Relaxed structures from a DFT study of an adlayer of SiH3 on Si-terminated TiSi(210) (axes b < c < a)

They can include metastable forms and reference structures, such as a clean host or a free molecule. Learned potentials proposed many of the starting structures, and made any amorphous part.

A slab (H12Si36Ti32), relaxed in rev-vdW-DF2 with the first 36 atoms held:
80
Lattice="10.9641 0 0 -4.5495 8.8918 0 0 0 25" pbc="T T F"
Si -0.157 1.901 6
Si 4.657 3.206 6
Si -2.432 6.347 6
Si 2.382 7.652 6
Ti 2.087 3.151 6.142
Ti 6.984 4.295 6.142
Ti -0.188 7.597 6.142
Ti 4.709 8.741 6.142
Ti 1.447 0.019 6.636
Ti 6.344 1.162 6.636
Ti -0.828 4.465 6.636
Ti 4.069 5.608 6.636
Si 3.774 1.107 6.778
Si 8.588 2.413 6.778
Si 1.499 5.553 6.778
Si 6.313 6.859 6.778
Si 8.401 0.67 8.426
Si 2.251 1.975 8.426
Si 6.126 5.116 8.426
Si -0.024 6.421 8.426
Ti -0.319 1.92 8.568
Ti 4.578 3.064 8.568
Ti -2.594 6.366 8.568
Ti 2.303 7.51 8.568
Ti 7.73 3.234 9.062
Ti 1.663 4.377 9.062
Ti 5.455 7.68 9.062
Ti -0.612 8.823 9.062
Si 6.182 1.181 9.204
Si -0.907 4.322 9.204
Si 3.907 5.627 9.204
Si -3.182 8.768 9.204
Si -0.155 0.744 10.852
Si 3.72 3.885 10.852
Si -2.43 5.19 10.852
Si 1.445 8.331 10.852
Ti 8.223 0.685 11.037
Ti 2.179 1.823 11.031
Ti 5.955 5.141 11.026
Ti -0.097 6.266 11.029
Ti 5.311 2.002 11.51
Ti -0.745 3.144 11.499
Ti 3.05 6.445 11.487
Ti -3.032 7.588 11.513
Si 7.625 3.132 11.628
Si 1.518 4.354 11.619
Si 5.345 7.572 11.609
Si -0.756 8.788 11.621
Ti -0.248 0.676 13.335
Si 1.294 2.732 13.44
Ti 3.565 3.91 13.414
Si 6.182 3.934 13.433
Ti -2.503 5.068 13.429
Si -0.973 7.176 13.424
Ti 1.347 8.296 13.49
Si 3.943 8.344 13.458
Ti 2.971 0.887 13.782
Ti 7.927 1.895 13.807
Ti 0.692 5.313 13.805
Ti 5.638 6.369 13.803
Si 5.339 1.815 14.105
Si 3.048 6.261 14.12
Si -0.89 3.19 14.178
Si -3.164 7.802 14.18
H 3.295 4.025 15.34
H 8.42 4.788 15.346
H 0.374 5.542 15.649
H 2.721 1.354 15.708
H 7.902 1.663 15.666
Si 3.758 2.541 15.653
H 5.879 5.872 15.713
Si 7.455 6.02 15.652
Si 6.997 0.326 15.817
Si 0.758 7.106 15.812
H -0.509 7.552 16.501
H 3.512 8.388 16.479
H 6.137 0.854 16.937
H 1.728 6.881 16.944
H 4.18 2.652 17.078
H -3.199 6.283 17.086

A slab (H12Si36Ti32), relaxed in rev-vdW-DF2 with the first 36 atoms held:
80
Lattice="10.9641 0 0 -4.5495 8.8918 0 0 0 25" pbc="T T F"
Si -0.157 1.901 6
Si 4.657 3.206 6
Si -2.432 6.347 6
Si 2.382 7.652 6
Ti 2.087 3.151 6.142
Ti 6.984 4.295 6.142
Ti -0.188 7.597 6.142
Ti 4.709 8.741 6.142
Ti 1.447 0.019 6.636
Ti 6.344 1.162 6.636
Ti -0.828 4.465 6.636
Ti 4.069 5.608 6.636
Si 3.774 1.107 6.778
Si 8.588 2.413 6.778
Si 1.499 5.553 6.778
Si 6.313 6.859 6.778
Si 8.401 0.67 8.426
Si 2.251 1.975 8.426
Si 6.126 5.116 8.426
Si -0.024 6.421 8.426
Ti -0.319 1.92 8.568
Ti 4.578 3.064 8.568
Ti -2.594 6.366 8.568
Ti 2.303 7.51 8.568
Ti 7.73 3.234 9.062
Ti 1.663 4.377 9.062
Ti 5.455 7.68 9.062
Ti -0.612 8.823 9.062
Si 6.182 1.181 9.204
Si -0.907 4.322 9.204
Si 3.907 5.627 9.204
Si -3.182 8.768 9.204
Si -0.155 0.744 10.852
Si 3.72 3.885 10.852
Si -2.43 5.19 10.852
Si 1.445 8.331 10.852
Ti 8.233 0.692 11.036
Ti 2.181 1.817 11.031
Ti 5.954 5.141 11.017
Ti -0.091 6.264 11.031
Ti 5.302 1.993 11.52
Ti -0.759 3.134 11.537
Ti 3.037 6.439 11.536
Ti -3.018 7.602 11.489
Si 7.612 3.129 11.61
Si 1.514 4.332 11.619
Si 5.36 7.567 11.641
Si -0.754 8.784 11.618
Ti -2.571 5.14 13.35
Ti -0.229 0.63 13.417
Si 1.283 2.724 13.442
Ti 3.565 3.85 13.405
Si 6.165 3.907 13.39
Si -0.963 7.167 13.444
Ti 1.321 8.308 13.402
Si 3.925 8.36 13.443
Ti 2.983 0.869 13.787
Ti 7.971 1.919 13.782
Ti 0.726 5.333 13.789
Ti 5.763 6.367 13.858
Si -3.124 7.742 14.137
Si 5.428 1.788 14.184
Si -0.911 3.42 14.221
Si 3.174 6.226 14.195
H 3.408 4.038 15.297
H 1.113 8.482 15.296
H 10.723 0.411 15.358
Si 3.765 2.508 15.633
Si 1.515 6.97 15.638
H 2.785 1.248 15.697
H 8.177 1.421 15.702
Si 9.747 1.619 15.666
H 0.498 5.749 15.696
Si 7.332 5.278 15.775
H 5.915 6.018 15.773
H 6.903 4.03 16.512
H -2.911 6.098 16.813
H -0.923 1.861 17.109
H 4.069 2.65 17.088
H 1.83 7.12 17.09

A slab (H12Si36Ti32), relaxed in rev-vdW-DF2 with the first 36 atoms held:
80
Lattice="10.9641 0 0 -4.5495 8.8918 0 0 0 25" pbc="T T F"
Si -0.157 1.901 6
Si 4.657 3.206 6
Si -2.432 6.347 6
Si 2.382 7.652 6
Ti 2.087 3.151 6.142
Ti 6.984 4.295 6.142
Ti -0.188 7.597 6.142
Ti 4.709 8.741 6.142
Ti 1.447 0.019 6.636
Ti 6.344 1.162 6.636
Ti -0.828 4.465 6.636
Ti 4.069 5.608 6.636
Si 3.774 1.107 6.778
Si 8.588 2.413 6.778
Si 1.499 5.553 6.778
Si 6.313 6.859 6.778
Si 8.401 0.67 8.426
Si 2.251 1.975 8.426
Si 6.126 5.116 8.426
Si -0.024 6.421 8.426
Ti -0.319 1.92 8.568
Ti 4.578 3.064 8.568
Ti -2.594 6.366 8.568
Ti 2.303 7.51 8.568
Ti 7.73 3.234 9.062
Ti 1.663 4.377 9.062
Ti 5.455 7.68 9.062
Ti -0.612 8.823 9.062
Si 6.182 1.181 9.204
Si -0.907 4.322 9.204
Si 3.907 5.627 9.204
Si -3.182 8.768 9.204
Si -0.155 0.744 10.852
Si 3.72 3.885 10.852
Si -2.43 5.19 10.852
Si 1.445 8.331 10.852
Ti 8.222 0.681 11.037
Ti 2.174 1.829 11.028
Ti 5.959 5.139 11.028
Ti -0.102 6.276 11.037
Ti 5.338 2.003 11.477
Ti -0.748 3.143 11.49
Ti 3.05 6.445 11.487
Ti -3.025 7.593 11.513
Si 7.633 3.132 11.628
Si 1.514 4.362 11.617
Si 5.345 7.569 11.614
Si -0.748 8.815 11.653
Ti -0.26 0.668 13.334
Si 1.266 2.721 13.398
Ti 3.577 3.854 13.36
Si 6.182 3.919 13.45
Ti -2.495 5.069 13.428
Si -0.968 7.179 13.436
Ti 1.343 8.315 13.511
Si 3.934 8.318 13.479
Ti 7.902 1.878 13.796
Ti 0.688 5.298 13.827
Ti 5.636 6.35 13.805
Ti 3 0.936 13.862
Si 5.302 1.843 14.072
Si 3.067 6.194 14.147
Si -0.9 3.175 14.18
Si -3.163 7.803 14.173
H 8.409 4.784 15.347
H 7.874 1.683 15.658
H 0.313 5.565 15.655
H 5.899 5.864 15.72
Si 7.468 6.029 15.66
Si 6.943 0.371 15.835
H 2.807 1.242 15.789
Si 2.964 2.818 15.785
Si 0.758 7.108 15.833
H 1.699 3.206 16.495
H -0.505 7.575 16.51
H 3.452 8.446 16.527
H 4.075 3.026 16.774
H 6.065 0.929 16.923
H 1.726 6.848 16.958
H -3.173 6.301 17.088

A slab (H12Si36Ti32), relaxed in rev-vdW-DF2 with the first 36 atoms held:
80
Lattice="10.9641 0 0 -4.5495 8.8918 0 0 0 25" pbc="T T F"
Si -0.157 1.901 6
Si 4.657 3.206 6
Si -2.432 6.347 6
Si 2.382 7.652 6
Ti 2.087 3.151 6.142
Ti 6.984 4.295 6.142
Ti -0.188 7.597 6.142
Ti 4.709 8.741 6.142
Ti 1.447 0.019 6.636
Ti 6.344 1.162 6.636
Ti -0.828 4.465 6.636
Ti 4.069 5.608 6.636
Si 3.774 1.107 6.778
Si 8.588 2.413 6.778
Si 1.499 5.553 6.778
Si 6.313 6.859 6.778
Si 8.401 0.67 8.426
Si 2.251 1.975 8.426
Si 6.126 5.116 8.426
Si -0.024 6.421 8.426
Ti -0.319 1.92 8.568
Ti 4.578 3.064 8.568
Ti -2.594 6.366 8.568
Ti 2.303 7.51 8.568
Ti 7.73 3.234 9.062
Ti 1.663 4.377 9.062
Ti 5.455 7.68 9.062
Ti -0.612 8.823 9.062
Si 6.182 1.181 9.204
Si -0.907 4.322 9.204
Si 3.907 5.627 9.204
Si -3.182 8.768 9.204
Si -0.155 0.744 10.852
Si 3.72 3.885 10.852
Si -2.43 5.19 10.852
Si 1.445 8.331 10.852
Ti 8.236 0.694 11.031
Ti 2.155 1.829 11.032
Ti 5.961 5.139 11.031
Ti -0.12 6.276 11.032
Ti 5.329 1.992 11.491
Ti -0.737 3.149 11.473
Ti 3.054 6.438 11.491
Ti -3.012 7.595 11.473
Si 7.64 3.128 11.634
Si 1.513 4.363 11.618
Si 5.366 7.574 11.634
Si -0.762 8.809 11.618
Ti 3.604 3.911 13.348
Ti 1.329 8.357 13.348
Si 6.172 3.878 13.427
Si 3.897 8.324 13.427
Ti -0.224 0.652 13.491
Si 1.322 2.764 13.482
Ti -2.499 5.098 13.491
Si -0.953 7.21 13.482
Ti 2.942 0.843 13.808
Ti 7.9 1.863 13.826
Ti 0.667 5.289 13.808
Ti 5.625 6.309 13.826
Si -0.933 3.205 14.07
Si -3.207 7.652 14.07
Si 5.25 1.841 14.184
Si 2.975 6.287 14.185
H 7.912 1.371 15.649
H 5.638 5.817 15.65
H 2.746 0.956 15.663
H 0.472 5.401 15.663
Si 9.42 0.841 15.831
Si 1.145 0.981 15.833
Si 7.146 5.287 15.831
Si -1.129 5.425 15.832
H 1.08 2.333 16.486
H 6.815 3.976 16.49
H -1.194 6.777 16.488
H 4.54 8.422 16.491
H -1.207 4.406 16.935
H -3.483 8.854 16.935
H 9.78 1.775 16.953
H 7.506 6.221 16.953

A slab (H15Si37Ti32), relaxed in rev-vdW-DF2 with the first 36 atoms held:
84
Lattice="10.9641 0 0 -4.5495 8.8918 0 0 0 25" pbc="T T F"
Si -0.157 1.901 6
Si 4.657 3.206 6
Si -2.432 6.347 6
Si 2.382 7.652 6
Ti 2.087 3.151 6.142
Ti 6.984 4.295 6.142
Ti -0.188 7.597 6.142
Ti 4.709 8.741 6.142
Ti 1.447 0.019 6.636
Ti 6.344 1.162 6.636
Ti -0.828 4.465 6.636
Ti 4.069 5.608 6.636
Si 3.774 1.107 6.778
Si 8.588 2.413 6.778
Si 1.499 5.553 6.778
Si 6.313 6.859 6.778
Si 8.401 0.67 8.426
Si 2.251 1.975 8.426
Si 6.126 5.116 8.426
Si -0.024 6.421 8.426
Ti -0.319 1.92 8.568
Ti 4.578 3.064 8.568
Ti -2.594 6.366 8.568
Ti 2.303 7.51 8.568
Ti 7.73 3.234 9.062
Ti 1.663 4.377 9.062
Ti 5.455 7.68 9.062
Ti -0.612 8.823 9.062
Si 6.182 1.181 9.204
Si -0.907 4.322 9.204
Si 3.907 5.627 9.204
Si -3.182 8.768 9.204
Si -0.155 0.744 10.852
Si 3.72 3.885 10.852
Si -2.43 5.19 10.852
Si 1.445 8.331 10.852
Ti 8.233 0.694 11.027
Ti 2.179 1.811 11.026
Ti 5.956 5.144 11.023
Ti -0.109 6.259 11.039
Ti 5.308 1.991 11.513
Ti -0.758 3.128 11.498
Ti 3.027 6.438 11.542
Ti -3.014 7.596 11.483
Si 7.614 3.133 11.607
Si 1.514 4.327 11.61
Si 5.352 7.567 11.603
Si -0.755 8.788 11.615
Ti -0.24 0.59 13.421
Si 1.312 2.696 13.422
Ti 3.567 3.853 13.417
Si 6.182 3.911 13.408
Ti 1.322 8.306 13.412
Si 3.909 8.337 13.397
Ti -2.514 5.128 13.485
Si -0.957 7.194 13.453
Ti 7.938 1.886 13.747
Ti 2.981 0.846 13.799
Ti 0.664 5.274 13.762
Ti 5.695 6.353 13.783
Si -0.896 3.253 14.088
Si -3.151 7.71 14.128
Si 5.403 1.799 14.169
Si 3.078 6.219 14.205
H 10.69 0.336 15.333
H 3.35 4.033 15.309
H 1.139 8.424 15.392
Si 9.686 1.544 15.624
Si 3.753 2.509 15.644
H 0.476 5.329 15.62
H 5.665 5.972 15.63
H 2.765 1.265 15.71
H 8.097 1.561 15.652
Si 7.143 5.344 15.801
Si -1.128 5.442 15.792
Si 2.256 7.489 15.971
H 6.745 4.059 16.486
H -1.135 6.797 16.45
H 3.268 8.373 16.633
H -1.198 4.448 16.924
H 7.542 6.253 16.938
H 1.563 6.723 17.049
H 9.978 1.791 17.064
H 4.089 2.645 17.091

A slab (H15Si37Ti32), relaxed in rev-vdW-DF2 with the first 36 atoms held:
84
Lattice="10.9641 0 0 -4.5495 8.8918 0 0 0 25" pbc="T T F"
Si -0.157 1.901 6
Si 4.657 3.206 6
Si -2.432 6.347 6
Si 2.382 7.652 6
Ti 2.087 3.151 6.142
Ti 6.984 4.295 6.142
Ti -0.188 7.597 6.142
Ti 4.709 8.741 6.142
Ti 1.447 0.019 6.636
Ti 6.344 1.162 6.636
Ti -0.828 4.465 6.636
Ti 4.069 5.608 6.636
Si 3.774 1.107 6.778
Si 8.588 2.413 6.778
Si 1.499 5.553 6.778
Si 6.313 6.859 6.778
Si 8.401 0.67 8.426
Si 2.251 1.975 8.426
Si 6.126 5.116 8.426
Si -0.024 6.421 8.426
Ti -0.319 1.92 8.568
Ti 4.578 3.064 8.568
Ti -2.594 6.366 8.568
Ti 2.303 7.51 8.568
Ti 7.73 3.234 9.062
Ti 1.663 4.377 9.062
Ti 5.455 7.68 9.062
Ti -0.612 8.823 9.062
Si 6.182 1.181 9.204
Si -0.907 4.322 9.204
Si 3.907 5.627 9.204
Si -3.182 8.768 9.204
Si -0.155 0.744 10.852
Si 3.72 3.885 10.852
Si -2.43 5.19 10.852
Si 1.445 8.331 10.852
Ti 8.216 0.68 11.032
Ti 2.169 1.822 11.038
Ti 5.957 5.136 11.019
Ti -0.1 6.271 11.02
Ti 5.306 2.001 11.521
Ti -0.742 3.145 11.496
Ti 3.054 6.451 11.482
Ti -3.026 7.579 11.486
Si 7.629 3.12 11.609
Si 1.519 4.37 11.615
Si 5.349 7.567 11.6
Si -0.757 8.796 11.633
Ti -0.194 0.679 13.356
Si 1.326 2.778 13.423
Ti 3.589 3.926 13.423
Si 6.185 3.9 13.402
Ti -2.498 5.028 13.42
Si -0.964 7.155 13.413
Ti 1.347 8.3 13.497
Si 3.96 8.344 13.466
Ti 2.88 0.828 13.803
Ti 7.912 1.881 13.784
Ti 0.683 5.298 13.817
Ti 5.616 6.329 13.769
Si 5.254 1.791 14.148
Si 3.035 6.271 14.113
Si -3.184 7.682 14.075
Si -0.888 3.18 14.169
H 8.391 4.771 15.347
H 3.462 4.051 15.418
Si 7.429 6.007 15.639
H 2.571 0.832 15.723
Si 1.017 1.163 15.737
H 7.839 1.705 15.653
H 0.389 5.52 15.662
H 5.849 5.953 15.677
Si 6.991 0.333 15.811
Si 0.749 7.091 15.817
Si 4.501 3.035 15.984
H 1.022 2.478 16.466
H -0.521 7.533 16.498
H 3.519 8.412 16.474
H 0.556 0.147 16.746
H 5.578 3.833 16.65
H 6.125 0.855 16.934
H 1.723 6.881 16.949
H 3.748 2.29 17.03
H 7.729 6.29 17.07

A slab (H15Si37Ti32), relaxed in rev-vdW-DF2 with the first 36 atoms held:
84
Lattice="10.9641 0 0 -4.5495 8.8918 0 0 0 25" pbc="T T F"
Si -0.157 1.901 6
Si 4.657 3.206 6
Si -2.432 6.347 6
Si 2.382 7.652 6
Ti 2.087 3.151 6.142
Ti 6.984 4.295 6.142
Ti -0.188 7.597 6.142
Ti 4.709 8.741 6.142
Ti 1.447 0.019 6.636
Ti 6.344 1.162 6.636
Ti -0.828 4.465 6.636
Ti 4.069 5.608 6.636
Si 3.774 1.107 6.778
Si 8.588 2.413 6.778
Si 1.499 5.553 6.778
Si 6.313 6.859 6.778
Si 8.401 0.67 8.426
Si 2.251 1.975 8.426
Si 6.126 5.116 8.426
Si -0.024 6.421 8.426
Ti -0.319 1.92 8.568
Ti 4.578 3.064 8.568
Ti -2.594 6.366 8.568
Ti 2.303 7.51 8.568
Ti 7.73 3.234 9.062
Ti 1.663 4.377 9.062
Ti 5.455 7.68 9.062
Ti -0.612 8.823 9.062
Si 6.182 1.181 9.204
Si -0.907 4.322 9.204
Si 3.907 5.627 9.204
Si -3.182 8.768 9.204
Si -0.155 0.744 10.852
Si 3.72 3.885 10.852
Si -2.43 5.19 10.852
Si 1.445 8.331 10.852
Ti 8.226 0.713 11.023
Ti 2.167 1.825 11.008
Ti 5.952 5.156 11.028
Ti -0.107 6.259 11.033
Ti 5.316 1.985 11.485
Ti -0.749 3.132 11.509
Ti 3.048 6.444 11.493
Ti -3.026 7.594 11.478
Si 7.612 3.14 11.616
Si 1.52 4.341 11.646
Si 5.34 7.585 11.609
Si -0.761 8.798 11.612
Ti -0.217 0.598 13.414
Si 1.343 2.67 13.449
Ti 3.584 3.925 13.43
Si 6.2 3.984 13.431
Si -0.957 7.16 13.401
Ti 1.295 8.341 13.439
Si 3.904 8.4 13.416
Ti -2.516 5.131 13.475
Ti 2.986 0.788 13.816
Ti 7.88 1.92 13.792
Ti 5.613 6.382 13.807
Ti 0.722 5.268 13.851
Si 5.272 1.952 14.05
Si -0.896 3.245 14.101
Si 3.009 6.371 14.115
Si -3.167 7.681 14.101
H 10.594 0.277 15.346
H 3.703 3.752 15.333
H 1.171 8.042 15.386
H 5.633 6.001 15.646
H 3.23 0.279 15.711
Si 4.813 0.413 15.682
H 8.177 1.388 15.717
Si 9.738 1.565 15.67
H 0.531 5.281 15.673
Si 2.282 4.318 15.773
Si 7.133 5.395 15.799
Si -1.179 5.497 15.761
H -1.116 6.856 16.423
H 1.693 3.118 16.473
H 6.765 4.106 16.493
H -1.206 4.529 16.919
H 2.733 5.243 16.869
H 7.513 6.323 16.928
H 5.146 0.773 17.089
H -0.889 1.845 17.093

A slab (H15Si37Ti32), relaxed in rev-vdW-DF2 with the first 36 atoms held:
84
Lattice="10.9641 0 0 -4.5495 8.8918 0 0 0 25" pbc="T T F"
Si -0.157 1.901 6
Si 4.657 3.206 6
Si -2.432 6.347 6
Si 2.382 7.652 6
Ti 2.087 3.151 6.142
Ti 6.984 4.295 6.142
Ti -0.188 7.597 6.142
Ti 4.709 8.741 6.142
Ti 1.447 0.019 6.636
Ti 6.344 1.162 6.636
Ti -0.828 4.465 6.636
Ti 4.069 5.608 6.636
Si 3.774 1.107 6.778
Si 8.588 2.413 6.778
Si 1.499 5.553 6.778
Si 6.313 6.859 6.778
Si 8.401 0.67 8.426
Si 2.251 1.975 8.426
Si 6.126 5.116 8.426
Si -0.024 6.421 8.426
Ti -0.319 1.92 8.568
Ti 4.578 3.064 8.568
Ti -2.594 6.366 8.568
Ti 2.303 7.51 8.568
Ti 7.73 3.234 9.062
Ti 1.663 4.377 9.062
Ti 5.455 7.68 9.062
Ti -0.612 8.823 9.062
Si 6.182 1.181 9.204
Si -0.907 4.322 9.204
Si 3.907 5.627 9.204
Si -3.182 8.768 9.204
Si -0.155 0.744 10.852
Si 3.72 3.885 10.852
Si -2.43 5.19 10.852
Si 1.445 8.331 10.852
Ti 8.238 0.688 11.033
Ti 2.162 1.818 11.033
Ti 5.956 5.133 11.027
Ti -0.096 6.263 11.026
Ti 5.304 1.999 11.548
Ti -0.738 3.15 11.474
Ti 3.044 6.439 11.518
Ti -3.014 7.589 11.459
Si 7.628 3.12 11.605
Si 1.518 4.346 11.617
Si -0.755 8.784 11.612
Si 5.369 7.564 11.652
Ti -2.519 5.082 13.341
Ti 3.583 3.857 13.406
Si 6.185 3.895 13.41
Si -0.959 7.156 13.443
Ti 1.305 8.311 13.421
Si 3.914 8.356 13.426
Ti -0.234 0.674 13.499
Si 1.292 2.757 13.459
Ti 2.914 0.824 13.756
Ti 7.957 1.911 13.79
Ti 0.687 5.299 13.798
Ti 5.729 6.333 13.868
Si -3.166 7.684 14.018
Si -0.918 3.31 14.139
Si 5.342 1.786 14.22
Si 3.135 6.242 14.172
H 1.071 8.478 15.313
H 3.303 3.941 15.357
H 2.729 0.836 15.611
H 7.924 1.519 15.636
Si 1.487 6.96 15.648
H 0.496 5.722 15.712
Si 9.414 0.926 15.814
Si 1.135 0.985 15.796
Si 7.518 5.648 15.807
H 6.002 6.095 15.828
Si 4.42 3.03 15.976
H 1.153 2.344 16.446
H 4.486 8.527 16.498
H 7.484 4.386 16.623
H 5.353 3.945 16.684
H -2.805 6.663 16.706
H 1.051 0.002 16.931
H 9.809 1.847 16.94
H 3.71 2.229 17.013
H 1.833 7.096 17.092

A slab (H18Si38Ti32), relaxed in rev-vdW-DF2 with the first 36 atoms held:
88
Lattice="10.9641 0 0 -4.5495 8.8918 0 0 0 25" pbc="T T F"
Si -0.157 1.901 6
Si 4.657 3.206 6
Si -2.432 6.347 6
Si 2.382 7.652 6
Ti 2.087 3.151 6.142
Ti 6.984 4.295 6.142
Ti -0.188 7.597 6.142
Ti 4.709 8.741 6.142
Ti 1.447 0.019 6.636
Ti 6.344 1.162 6.636
Ti -0.828 4.465 6.636
Ti 4.069 5.608 6.636
Si 3.774 1.107 6.778
Si 8.588 2.413 6.778
Si 1.499 5.553 6.778
Si 6.313 6.859 6.778
Si 8.401 0.67 8.426
Si 2.251 1.975 8.426
Si 6.126 5.116 8.426
Si -0.024 6.421 8.426
Ti -0.319 1.92 8.568
Ti 4.578 3.064 8.568
Ti -2.594 6.366 8.568
Ti 2.303 7.51 8.568
Ti 7.73 3.234 9.062
Ti 1.663 4.377 9.062
Ti 5.455 7.68 9.062
Ti -0.612 8.823 9.062
Si 6.182 1.181 9.204
Si -0.907 4.322 9.204
Si 3.907 5.627 9.204
Si -3.182 8.768 9.204
Si -0.155 0.744 10.852
Si 3.72 3.885 10.852
Si -2.43 5.19 10.852
Si 1.445 8.331 10.852
Ti 8.232 0.691 11.032
Ti 2.166 1.811 11.024
Ti 5.957 5.137 11.032
Ti -0.109 6.257 11.024
Ti -0.741 3.144 11.45
Ti -3.016 7.59 11.451
Ti 5.308 1.996 11.551
Si 7.633 3.122 11.622
Si 1.521 4.335 11.596
Ti 3.033 6.442 11.551
Si 5.359 7.568 11.622
Si -0.754 8.781 11.596
Si 1.319 2.734 13.439
Ti 3.576 3.877 13.421
Si 6.195 3.899 13.42
Si -0.956 7.18 13.44
Ti 1.301 8.323 13.421
Si 3.92 8.345 13.419
Ti -0.196 0.641 13.469
Ti -2.471 5.086 13.469
Ti 2.924 0.811 13.729
Ti 0.65 5.258 13.729
Ti 7.937 1.88 13.807
Ti 5.662 6.326 13.808
Si -0.914 3.192 14.027
Si -3.189 7.638 14.03
Si 5.325 1.816 14.241
Si 3.05 6.262 14.241
H 3.185 3.923 15.338
H 0.909 8.37 15.338
H 2.779 0.758 15.57
H 0.503 5.196 15.571
H 8.014 1.492 15.656
H 5.738 5.936 15.657
Si 1.195 0.965 15.767
Si 9.55 1.022 15.807
Si -1.08 5.405 15.765
Si 7.275 5.47 15.807
Si 4.287 3.011 15.992
Si 2.008 7.454 15.99
H 1.256 2.338 16.384
H -1.022 6.777 16.386
H 7.08 4.192 16.566
H 4.805 8.636 16.564
H 5.109 3.953 16.788
H 2.832 8.394 16.787
H 1.105 0.002 16.921
H 9.921 2.028 16.862
H -1.178 4.437 16.913
H 7.645 6.475 16.864
H 3.574 2.15 16.972
H 1.297 6.593 16.973

A slab (H18Si38Ti32), relaxed in rev-vdW-DF2 with the first 36 atoms held:
88
Lattice="10.9641 0 0 -4.5495 8.8918 0 0 0 25" pbc="T T F"
Si -0.157 1.901 6
Si 4.657 3.206 6
Si -2.432 6.347 6
Si 2.382 7.652 6
Ti 2.087 3.151 6.142
Ti 6.984 4.295 6.142
Ti -0.188 7.597 6.142
Ti 4.709 8.741 6.142
Ti 1.447 0.019 6.636
Ti 6.344 1.162 6.636
Ti -0.828 4.465 6.636
Ti 4.069 5.608 6.636
Si 3.774 1.107 6.778
Si 8.588 2.413 6.778
Si 1.499 5.553 6.778
Si 6.313 6.859 6.778
Si 8.401 0.67 8.426
Si 2.251 1.975 8.426
Si 6.126 5.116 8.426
Si -0.024 6.421 8.426
Ti -0.319 1.92 8.568
Ti 4.578 3.064 8.568
Ti -2.594 6.366 8.568
Ti 2.303 7.51 8.568
Ti 7.73 3.234 9.062
Ti 1.663 4.377 9.062
Ti 5.455 7.68 9.062
Ti -0.612 8.823 9.062
Si 6.182 1.181 9.204
Si -0.907 4.322 9.204
Si 3.907 5.627 9.204
Si -3.182 8.768 9.204
Si -0.155 0.744 10.852
Si 3.72 3.885 10.852
Si -2.43 5.19 10.852
Si 1.445 8.331 10.852
Ti 8.232 0.705 11.015
Ti 2.164 1.816 11.04
Ti 5.958 5.151 11.015
Ti -0.111 6.261 11.04
Ti 5.321 1.992 11.463
Ti -0.737 3.148 11.475
Ti 3.047 6.438 11.464
Ti -3.012 7.594 11.475
Si 7.625 3.136 11.606
Si 1.522 4.344 11.644
Si 5.35 7.582 11.606
Si -0.753 8.79 11.644
Ti 3.599 3.904 13.447
Si 6.19 3.946 13.396
Ti 1.324 8.35 13.448
Si 3.916 8.392 13.397
Ti -0.227 0.623 13.474
Si 1.334 2.704 13.481
Ti -2.502 5.068 13.474
Si -0.941 7.149 13.481
Ti 7.89 1.904 13.784
Ti 5.615 6.35 13.784
Ti 2.986 0.801 13.868
Ti 0.711 5.248 13.868
Si 5.265 1.935 14.049
Si 2.99 6.381 14.05
Si -0.914 3.166 14.063
Si -3.189 7.611 14.063
H 3.775 3.827 15.38
H 1.501 8.275 15.379
H 7.865 1.474 15.602
H 5.588 5.919 15.602
H 2.752 0.876 15.69
H 0.473 5.324 15.691
Si 4.769 0.189 15.846
Si 1.045 0.783 15.797
Si 9.34 0.82 15.789
Si 2.495 4.635 15.845
Si -1.232 5.23 15.797
Si 7.062 5.264 15.79
H 6.621 3.964 16.41
H 4.35 8.412 16.411
H 0.985 2.065 16.569
H -1.297 6.512 16.569
H 5.351 1.239 16.747
H 3.078 5.683 16.748
H 1.834 3.655 16.759
H -1.2 4.152 16.847
H -0.438 8.099 16.761
H -3.472 8.597 16.848
H 9.7 1.703 16.952
H 7.421 6.146 16.954
